Relaxed structures: Fm-3m Ca(100) on P-3m1 La2O2S(01-11)

4 cells of Ca(100) on 2 of La2O2S(01-11), with [011] along [2-1-10]; the film is strained by +2.9% and −1.1% in the plane and −1.4% along its normal. The learned potential PET-MAD placed the film on the substrate, for up to three pairs of terminations. DFT then relaxed up to 6 Å on each side of the interface, with the rest of the substrate held and the rest of the film rigid, and the same atoms of each slab alone.

The interface (Ca20La24O24S12), relaxed in r2SCAN+rVV10:
80
Lattice="4.0424 0 0 0 15.5305 0 0 0 44.8" pbc="T T F"
O 4.039 3.503 7.272
O 2.018 11.268 7.272
La 2.016 2.421 7.806
La 4.037 10.186 7.806
S 4.04 0.064 7.856
S 2.019 7.83 7.856
La 4.04 5.593 8.222
La 2.019 13.358 8.222
O 2.02 4.558 8.973
O 4.042 12.323 8.973
O 2.019 1.907 10.144
O 4.041 9.672 10.144
La 4.04 0.809 10.875
La 2.018 8.575 10.875
S 4.04 6.313 11.083
S 2.019 14.078 11.083
La 2.02 4.046 11.272
La 4.041 11.811 11.272
O 0 2.962 11.983
O 2.021 10.727 11.983
O 0 0.321 13.263
O 2.021 8.086 13.263
La 0 6.994 14.019
La 2.021 14.759 14.019
S 2.021 4.735 14.185
S 0 12.5 14.185
La 0 2.476 14.352
La 2.021 10.241 14.352
O 2.021 1.384 15.107
O 0 9.149 15.107
O 0 6.508 16.388
O 2.021 14.273 16.388
La 2.021 5.415 17.144
La 0 13.181 17.144
S 0 3.157 17.31
S 2.021 10.922 17.31
La 2.021 0.898 17.477
La 0 8.663 17.477
O 2.021 7.571 18.232
O 0 15.336 18.232
O 2.032 4.942 19.515
O 4.031 12.708 19.515
La 0.01 3.847 20.252
La 2.011 11.612 20.252
S 2.021 1.581 20.446
S 0 9.346 20.447
La 2.036 7.093 20.619
La 4.028 14.858 20.619
O 0.021 5.997 21.366
O 2 13.762 21.366
O 0.033 3.346 22.602
O 1.988 11.111 22.602
La 2.028 2.291 23.35
La 4.036 10.056 23.35
S 3.998 0.01 23.638
S 2.066 7.775 23.639
La 0.069 5.487 23.714
La 1.952 13.252 23.714
O 2.092 4.416 24.421
O 3.971 12.181 24.42
Ca 3.751 0.323 26.451
Ca 2.314 8.088 26.452
Ca 2.299 4.074 26.626
Ca 3.762 11.841 26.626
Ca 0.503 6.13 29.263
Ca 1.518 13.896 29.261
Ca 0.945 2.196 29.47
Ca 1.067 9.961 29.47
Ca 3.029 0.283 32.148
Ca 3.029 4.166 32.148
Ca 3.029 8.049 32.148
Ca 3.029 11.931 32.148
Ca 1.005 2.22 34.867
Ca 1.005 6.103 34.867
Ca 1.005 9.985 34.867
Ca 1.005 13.868 34.867
Ca 3.028 0.273 37.511
Ca 3.028 4.156 37.511
Ca 3.028 8.039 37.511
Ca 3.028 11.921 37.511

The strained slab of Fm-3m Ca(100) alone (Ca20), relaxed in r2SCAN+rVV10:
20
Lattice="4.0424 0 0 0 15.5305 0 0 0 24" pbc="T T F"
Ca 2.953 0.289 6.637
Ca 2.94 8.035 6.635
Ca 3.108 11.938 6.634
Ca 3.07 4.162 6.652
Ca 0.994 2.226 9.289
Ca 0.992 6.117 9.294
Ca 1.01 9.997 9.276
Ca 1.014 13.877 9.29
Ca 3.026 0.289 12.003
Ca 3.026 4.172 12.003
Ca 3.026 8.055 12.003
Ca 3.026 11.937 12.003
Ca 1.002 2.226 14.722
Ca 1.002 6.109 14.722
Ca 1.002 9.991 14.722
Ca 1.002 13.874 14.722
Ca 3.025 0.279 17.366
Ca 3.025 4.162 17.366
Ca 3.025 8.045 17.366
Ca 3.025 11.927 17.366
